Relaxed surfaces of TaFe2 (Fd-3m)

Miller indices refer to the conventional cell with roughly a = 6.8 Å. A slab's termination, or an adsorbate's site, needn't be the most stable one. Unless it was free, the lattice is the bulk crystal's, which may come from another functional.

A (111) slab (12 Fe and 6 Ta atoms, net moment 26 μB), relaxed in r2SCAN with the first 6 atoms held:
18
Lattice="4.8467 0 0 -2.4233 4.1973 0 0 0 25.2879" pbc="T T F"
Fe 0 0 11.407
Fe 2.423 0 11.407
Fe -1.212 2.099 11.407
Ta 1.212 2.099 12.891
Fe -1.212 3.498 13.386
Ta 3.635 0.7 13.881
Fe 0.014 1.407 7.512
Fe 2.409 1.407 7.512
Fe 1.212 3.481 7.512
Ta -1.212 3.498 8.863
Fe 3.635 0.7 9.444
Ta 1.212 2.099 9.929
Fe 1.212 0.708 15.363
Fe 0.007 2.794 15.363
Fe 2.416 2.794 15.363
Ta 3.635 0.7 16.778
Fe 1.212 2.099 17.477
Ta -1.212 3.498 17.615

A (110) slab (20 Fe and 10 Ta atoms, net moment 43.1 μB), relaxed in r2SCAN with the first 12 atoms held:
30
Lattice="4.8467 0 0 0 6.8542 0 0 0 25.805" pbc="T T F"
Fe 3.635 1.714 11.085
Fe 1.212 5.141 11.085
Ta 1.212 0.857 12.297
Fe 0 3.427 12.297
Fe 2.423 3.427 12.297
Ta 3.635 5.997 12.297
Fe 3.635 1.714 13.508
Fe 1.212 5.141 13.508
Fe 0 0 14.72
Fe 2.423 0 14.72
Ta 1.212 2.57 14.72
Ta 3.635 4.284 14.72
Fe 0 3.427 7.484
Fe 2.423 3.427 7.484
Ta 1.212 0.901 7.648
Ta 3.635 5.953 7.648
Fe 3.635 1.664 8.561
Fe 1.212 5.19 8.561
Fe 0 0 9.907
Fe 2.423 0 9.907
Ta 1.212 2.595 9.872
Ta 3.635 4.26 9.872
Fe 3.635 1.723 15.963
Fe 1.212 5.131 15.963
Ta 1.212 0.906 17.073
Ta 3.635 5.948 17.073
Fe 0 3.427 17.222
Fe 2.423 3.427 17.222
Fe 3.635 1.398 18.337
Fe 1.212 5.456 18.337

A (311) slab (40 Fe and 20 Ta atoms, net moment 88.3 μB), relaxed in r2SCAN:
60
Lattice="4.8467 0 0 0 16.0746 0 0 0 25.2332" pbc="T T F"
Fe 3.635 3.335 7.502
Fe 3.635 5.476 8.43
Ta 1.212 6.998 8.439
Fe 1.212 13.387 8.393
Ta 3.635 14.959 8.42
Fe 2.452 1.46 8.462
Fe 4.818 1.46 8.462
Fe 0.025 9.549 8.483
Fe 2.399 9.549 8.483
Ta 1.212 4.005 8.743
Ta 3.635 12.057 8.893
Fe 3.635 7.674 9.45
Fe 1.212 15.677 9.423
Ta 3.635 3.269 10.296
Ta 1.212 11.311 10.352
Fe 1.212 1.808 10.516
Fe 2.431 5.838 10.542
Fe 4.839 5.838 10.542
Fe 3.635 9.841 10.557
Fe 0.012 13.863 10.552
Fe 2.412 13.863 10.552
Ta 3.635 0.358 10.833
Ta 1.212 8.412 10.876
Fe 1.212 4.015 11.545
Fe 3.635 12.049 11.597
Ta 1.212 15.699 12.333
Ta 3.635 7.667 12.366
Fe 2.425 2.192 12.592
Fe 4.846 2.192 12.592
Fe 1.212 6.211 12.617
Fe 2.425 10.23 12.642
Fe 4.846 10.23 12.642
Fe 3.635 14.248 12.617
Ta 3.635 4.754 12.867
Ta 1.212 12.797 12.9
Fe 3.635 0.373 13.636
Fe 1.212 8.406 13.688
Ta 1.212 4.01 14.357
Ta 3.635 12.063 14.4
Fe 3.635 2.58 14.676
Fe 2.431 6.583 14.692
Fe 4.839 6.583 14.692
Fe 1.212 10.613 14.718
Fe 0.012 14.633 14.681
Fe 2.412 14.633 14.681
Ta 1.212 1.11 14.881
Ta 3.635 9.152 14.937
Fe 3.635 4.747 15.784
Fe 1.212 12.819 15.81
Ta 3.635 0.364 16.34
Ta 1.212 8.416 16.49
Fe 0.025 2.872 16.75
Fe 2.399 2.872 16.75
Ta 1.212 5.424 16.795
Fe 3.635 6.946 16.803
Fe 2.452 10.961 16.771
Fe 4.818 10.961 16.771
Ta 3.635 13.537 16.813
Fe 1.212 15.108 16.84
Fe 3.635 9.087 17.731

A (100) slab (24 Fe and 12 Ta atoms, net moment 53.5 μB), relaxed in r2SCAN:
36
Lattice="6.8542 0 0 0 6.8542 0 0 0 25.1814" pbc="T T F"
Ta 0.857 5.997 7.867
Fe 0.038 1.723 8.289
Fe 1.675 3.418 8.289
Fe 3.435 5.179 8.288
Fe 5.133 6.816 8.288
Ta 2.647 0.927 9.204
Ta 5.921 4.213 9.204
Fe 6.837 0.019 10.04
Fe 5.129 1.726 9.993
Fe 3.439 3.415 9.993
Fe 1.731 5.122 10.04
Ta 0.857 2.57 10.88
Ta 4.284 5.997 10.882
Fe 1.717 0.005 11.737
Fe 3.433 1.722 11.743
Fe 5.135 3.419 11.743
Fe 6.851 5.136 11.737
Ta 5.986 0.857 12.591
Ta 2.582 4.284 12.591
Fe 1.717 1.709 13.445
Fe 6.851 3.432 13.445
Fe 5.135 5.149 13.439
Fe 3.433 6.846 13.439
Ta 4.284 2.57 14.299
Ta 0.857 5.997 14.302
Fe 6.837 1.695 15.142
Fe 1.731 3.446 15.142
Fe 3.439 5.153 15.189
Fe 5.129 6.842 15.189
Ta 2.647 0.786 15.978
Ta 5.921 4.354 15.978
Fe 5.133 1.752 16.894
Fe 3.435 3.389 16.894
Fe 1.675 5.15 16.893
Fe 0.038 6.845 16.893
Ta 0.857 2.57 17.314

A (331) slab (56 Fe and 28 Ta atoms, net moment 119 μB), relaxed in r2SCAN:
84
Lattice="4.8467 0 0 0 21.1262 0 0 0 25.9073" pbc="T T F"
Fe 3.635 2.179 7.569
Ta 1.212 17.531 7.937
Ta 3.635 6.914 7.954
Fe 3.635 9.93 8.211
Fe 1.212 20.552 8.187
Fe 2.426 4.45 8.264
Fe 4.844 4.45 8.264
Fe 2.433 15.022 8.274
Fe 4.837 15.022 8.274
Ta 1.212 2.023 8.908
Ta 3.635 12.507 8.941
Fe 1.212 6.389 9.009
Fe 3.635 16.997 8.973
Ta 3.635 0.245 9.303
Ta 1.212 10.773 9.283
Fe 1.212 13.529 9.703
Fe 3.635 3.058 9.816
Fe 0.011 8.364 9.775
Fe 2.412 8.364 9.775
Fe 2.435 18.951 9.752
Fe 4.835 18.951 9.752
Ta 1.212 16.37 10.396
Ta 3.635 5.837 10.465
Fe 3.635 10.272 10.596
Fe 1.212 20.861 10.583
Ta 1.212 4.203 10.848
Ta 3.635 14.727 10.782
Fe 3.635 17.531 11.347
Fe 0.002 1.675 11.396
Fe 2.422 1.675 11.396
Fe 1.212 6.97 11.4
Fe 2.425 12.217 11.373
Fe 4.845 12.217 11.373
Ta 1.212 9.726 11.988
Ta 3.635 20.285 11.987
Fe 1.212 14.158 12.147
Fe 3.635 3.614 12.2
Ta 1.212 18.619 12.318
Ta 3.635 8.065 12.371
Fe 2.424 16.115 12.916
Fe 4.846 16.115 12.916
Fe 1.212 0.278 12.954
Fe 2.424 5.567 12.991
Fe 4.846 5.567 12.991
Fe 3.635 10.841 12.954
Ta 3.635 13.617 13.537
Ta 1.212 3.063 13.589
Fe 3.635 18.068 13.707
Fe 1.212 7.524 13.76
Ta 3.635 1.397 13.92
Ta 1.212 11.956 13.919
Fe 2.425 9.465 14.535
Fe 4.845 9.465 14.535
Fe 1.212 14.712 14.508
Fe 0.002 20.007 14.511
Fe 2.422 20.007 14.511
Fe 3.635 4.151 14.56
Ta 3.635 6.955 15.125
Ta 1.212 17.479 15.06
Fe 1.212 0.821 15.325
Fe 3.635 11.411 15.312
Ta 3.635 15.845 15.443
Ta 1.212 5.312 15.511
Fe 0.011 13.318 16.132
Fe 2.412 13.318 16.132
Fe 3.635 18.624 16.092
Fe 2.435 2.731 16.156
Fe 4.835 2.731 16.156
Fe 1.212 8.153 16.204
Ta 3.635 0.31 16.604
Ta 1.212 10.909 16.624
Fe 3.635 4.685 16.935
Fe 1.212 15.293 16.899
Ta 3.635 9.175 16.966
Ta 1.212 19.659 16.999
Fe 2.433 6.661 17.633
Fe 4.837 6.661 17.633
Fe 2.426 17.232 17.644
Fe 4.844 17.232 17.644
Fe 1.212 1.13 17.72
Fe 3.635 11.752 17.696
Ta 1.212 4.152 17.97
Ta 3.635 14.768 17.953
Fe 3.635 19.503 18.338

A (211) slab (64 Fe and 32 Ta atoms, net moment 138.2 μB), relaxed in r2SCAN:
96
Lattice="4.8467 0 0 0 23.7438 0 0 0 26.0929" pbc="T T F"
Fe 0.026 2.16 7.559
Fe 2.398 2.16 7.559
Fe 3.635 0 8.129
Fe 1.212 5.873 8.076
Fe 1.212 17.729 8.089
Fe 3.635 11.911 8.183
Ta 3.635 4.487 8.343
Ta 3.635 7.409 8.36
Ta 3.635 16.408 8.404
Ta 3.635 19.263 8.374
Fe 2.451 9.9 8.834
Fe 4.819 9.9 8.834
Fe 2.459 21.744 8.84
Fe 4.811 21.744 8.84
Ta 1.212 0.412 9.388
Fe 3.635 13.871 9.426
Fe 3.635 1.945 9.546
Fe 1.212 7.909 9.483
Ta 1.212 12.341 9.519
Fe 1.212 19.775 9.51
Ta 1.212 3.442 9.591
Ta 1.212 15.338 9.641
Fe 0.009 5.934 10.28
Fe 2.414 5.934 10.28
Fe 0.011 17.814 10.309
Fe 2.413 17.814 10.309
Fe 1.212 9.88 10.925
Ta 3.635 11.372 10.918
Fe 1.212 21.748 10.938
Ta 3.635 23.238 10.929
Fe 3.635 3.957 10.974
Ta 3.635 8.411 11.006
Fe 3.635 15.823 10.961
Ta 3.635 20.283 11.023
Fe 0.001 1.961 11.626
Fe 2.422 1.961 11.626
Fe 2.427 13.838 11.599
Fe 4.843 13.838 11.599
Ta 1.212 7.427 12.348
Fe 1.212 11.866 12.294
Fe 1.212 23.73 12.299
Ta 1.212 4.455 12.352
Fe 3.635 5.953 12.378
Ta 1.212 16.332 12.372
Fe 3.635 17.82 12.402
Ta 1.212 19.3 12.379
Fe 0 9.893 13.04
Fe 2.423 9.893 13.04
Fe 0 21.765 13.053
Fe 2.423 21.765 13.053
Ta 3.635 0.488 13.745
Fe 1.212 1.962 13.715
Ta 3.635 3.46 13.741
Ta 3.635 12.358 13.714
Fe 1.212 13.839 13.691
Ta 3.635 15.326 13.721
Fe 3.635 7.928 13.794
Fe 3.635 19.793 13.799
Fe 2.424 5.954 14.467
Fe 4.846 5.954 14.467
Fe 0.004 17.82 14.494
Fe 2.419 17.82 14.494
Fe 1.212 3.958 15.119
Ta 1.212 11.375 15.07
Fe 1.212 15.835 15.132
Ta 1.212 23.248 15.087
Ta 1.212 8.42 15.164
Fe 3.635 9.911 15.155
Ta 1.212 20.287 15.175
Fe 3.635 21.779 15.167
Fe 2.433 1.98 15.813
Fe 4.837 1.98 15.813
Fe 2.434 13.845 15.783
Fe 4.836 13.845 15.783
Ta 3.635 4.472 16.502
Fe 1.212 5.97 16.547
Ta 3.635 16.32 16.452
Fe 3.635 0.006 16.61
Fe 3.635 11.883 16.583
Ta 3.635 19.317 16.574
Ta 3.635 7.502 16.705
Fe 1.212 17.787 16.667
Fe 0.035 9.915 17.253
Fe 2.388 9.915 17.253
Fe 0.028 21.758 17.259
Fe 2.395 21.758 17.259
Ta 1.212 0.505 17.733
Ta 1.212 3.428 17.75
Ta 1.212 12.395 17.719
Ta 1.212 15.25 17.689
Fe 1.212 19.747 17.91
Fe 3.635 2.041 18.017
Fe 1.212 7.915 17.964
Fe 3.635 13.929 18.004
Fe 2.449 5.755 18.534
Fe 4.821 5.755 18.534

A (210) slab (56 Fe and 28 Ta atoms, net moment 123.1 μB), relaxed in r2SCAN:
84
Lattice="8.3947 0 0 -2.7982 12.5141 0 0 0 25.6286" pbc="T T F"
Fe 7.72 0.288 7.504
Fe 0.571 12.495 7.5
Ta 2.856 11.01 8.055
Fe 5.579 1.226 8.198
Ta -0.191 4.561 8.151
Fe 5.654 10.694 8.174
Fe 2.717 4.65 8.307
Fe 0.046 7.439 8.268
Ta 0.017 10.227 8.732
Ta 5.484 3.994 8.754
Fe 3.453 2.17 8.917
Fe 2.118 8.421 8.936
Fe 7.635 2.171 8.968
Fe 6.302 8.424 8.965
Ta 1.385 0.35 9.344
Ta 4.241 6.593 9.481
Fe 1.376 3.113 9.711
Fe 6.971 6.248 9.664
Fe 4.205 9.371 9.687
Fe 1.384 12.509 9.743
Ta 1.396 5.975 10.134
Ta 4.201 12.237 10.186
Fe 3.468 4.052 10.494
Fe -2.11 10.328 10.488
Fe 2.103 10.311 10.539
Fe -0.714 4.057 10.557
Ta 5.579 2.189 10.932
Ta -0.024 8.428 10.948
Fe -0.002 1.881 11.287
Fe 5.59 5.011 11.297
Fe 2.798 8.143 11.274
Fe -0.002 11.259 11.279
Ta 2.792 1.551 11.648
Ta 5.61 7.826 11.686
Fe 3.492 5.945 12.039
Fe -2.096 12.209 12.036
Fe -0.707 5.942 12.051
Fe 2.097 12.2 12.059
Ta 1.395 4.064 12.416
Ta 4.196 10.317 12.428
Fe 7.001 0.631 12.832
Fe 4.197 3.754 12.814
Fe 1.394 6.877 12.797
Fe -1.399 10.011 12.814
Ta 7 3.444 13.212
Ta 1.401 9.706 13.201
Fe 0.707 1.566 13.578
Fe 4.903 1.563 13.589
Fe -0.702 7.813 13.593
Fe 3.499 7.822 13.569
Ta -0.014 12.197 13.943
Ta 5.602 5.957 13.981
Fe 2.805 2.497 14.332
Fe 0.002 5.628 14.342
Fe 5.599 8.764 14.349
Fe 2.798 11.879 14.354
Ta 2.815 5.32 14.696
Ta 5.62 11.594 14.681
Fe 0.714 3.452 15.072
Fe 4.927 3.456 15.135
Fe -0.688 9.695 15.141
Fe 3.494 9.712 15.089
Ta 1.396 7.785 15.442
Ta 6.999 1.533 15.495
Fe 7.018 4.396 15.917
Fe 4.212 7.513 15.885
Fe 1.392 10.651 15.942
Fe 1.424 1.26 15.965
Ta 4.154 0.916 16.148
Ta -1.385 7.159 16.285
Fe 0.759 5.338 16.661
Fe 4.941 5.339 16.712
Fe -0.705 11.598 16.664
Fe 3.479 11.601 16.692
Ta 2.91 3.515 16.875
Ta 5.579 9.795 16.896
Fe 5.678 2.858 17.321
Fe 8.349 0.069 17.36
Fe 2.816 6.282 17.43
Ta 0.191 2.948 17.477
Fe -0.057 9.329 17.455
Ta 2.74 9.012 17.574
Fe 0.675 7.22 18.124
Fe 5.026 7.527 18.128
